Relaxed surfaces of Ga4Al2O9 (C2/m)

Miller indices refer to the conventional cell with roughly a = 36.4 Å, b = 3.0 Å, c = 5.7 Å, beta = 103.9°. A slab's termination, or an adsorbate's site, needn't be the most stable one. Unless it was free, the lattice is the bulk crystal's, which may come from another functional.

A (100) slab with H added as an adsorbate (Al8Ga16HO36, net moment 0.6 μB), relaxed in r2SCAN with the first 46 atoms held:
61
Lattice="-5.9874 0 0 -2.9937 -5.7486 0 0 0 29.7518" pbc="T T F"
O -5.987 -2.718 5.796
O -2.994 -2.718 5.796
O -5.987 -0.149 5.772
O -2.994 -0.149 5.772
Ga -4.491 -1.43 6.003
Ga -1.497 -1.43 6.003
Al -5.987 -4.313 6.628
Al -2.994 -4.313 6.628
O -7.484 -4.327 7.607
O -4.491 -4.327 7.607
O -4.491 -1.4 7.892
O -1.497 -1.4 7.892
Ga -5.987 -1.444 8.917
Ga -2.994 -1.444 8.917
Ga -7.484 -4.253 9.594
Ga -4.491 -4.253 9.594
O -5.987 -3.057 9.741
O -2.994 -3.057 9.741
O -5.987 -5.604 9.85
O -2.994 -5.604 9.85
O -7.484 -4.464 11.636
O -4.491 -4.464 11.636
O -4.491 -1.211 11.7
O -1.497 -1.211 11.7
Al -5.987 -0.035 11.791
Al -2.994 -0.035 11.791
Ga -4.491 -2.837 12.555
Ga -1.497 -2.837 12.555
O -5.987 -5.688 13.635
O -2.994 -5.688 13.635
O -5.987 -2.872 13.617
O -2.994 -2.872 13.617
Ga -7.484 -5.724 14.697
Ga -4.491 -5.724 14.697
Al -5.987 -2.777 15.461
Al -2.994 -2.777 15.461
O -7.484 -4.097 15.615
O -4.491 -4.097 15.615
O -4.491 -1.6 15.551
O -1.497 -1.6 15.551
O -5.987 -2.956 17.402
O -2.994 -2.956 17.402
O -5.987 -5.504 17.51
O -2.994 -5.504 17.51
Ga -7.484 -4.307 17.657
Ga -4.491 -4.307 17.657
Ga -5.987 -1.376 18.354
Ga -2.994 -1.363 18.35
O -4.485 -1.415 19.415
O -1.502 -1.416 19.415
O -7.475 -4.211 19.632
O -4.5 -4.21 19.632
Al -2.994 -4.304 20.531
Al -5.987 -4.209 20.639
Ga -4.549 -1.276 21.327
Ga -1.439 -1.278 21.326
O -5.987 -2.637 21.513
O -2.993 -0.078 21.462
O -5.988 -0.005 21.507
O -2.991 -2.834 21.626
H -2.992 -3.047 22.574
